Relaxed surfaces of Sr7Ge3O2 (Cmmm)

Miller indices refer to the conventional cell with roughly a = 5.1 Å, b = 24.9 Å, c = 4.9 Å. A slab's termination, or an adsorbate's site, needn't be the most stable one. Unless it was free, the lattice is the bulk crystal's, which may come from another functional.

A (010) slab with N added as an adsorbate (3 Ge, 1 N, 2 O and 7 Sr atoms), relaxed in RPBE with the first 7 atoms held:
13
Lattice="4.991 0 0 0 5.2486 0 0 0 25.8797" pbc="T T F"
Sr 0 0 6.415
Ge 2.495 2.624 6.984
O 0 0 9.097
Sr 2.495 0 9.067
Sr 0 2.624 9.116
Sr 0 0 11.69
Ge 2.495 2.624 11.69
Sr 0 2.608 14.128
O 0 0.005 14.246
Sr 2.495 5.165 14.339
Ge 2.495 2.596 16.486
N 2.495 0.79 16.69
Sr 0 0.161 17.008

A (010) slab (3 Ge, 2 O and 7 Sr atoms), relaxed in RPBE with the first 7 atoms held:
12
Lattice="4.991 0 0 0 5.2486 0 0 0 25.8797" pbc="T T F"
Sr 0 0 6.415
Ge 2.495 2.624 6.984
O 0 0 9.097
Sr 2.495 0 9.067
Sr 0 2.624 9.116
Sr 0 0 11.69
Ge 2.495 2.624 11.69
O 0 0.002 14.285
Sr 2.495 0.003 14.326
Sr 0 2.626 14.274
Ge 2.495 2.629 16.422
Sr 0 0.006 16.978
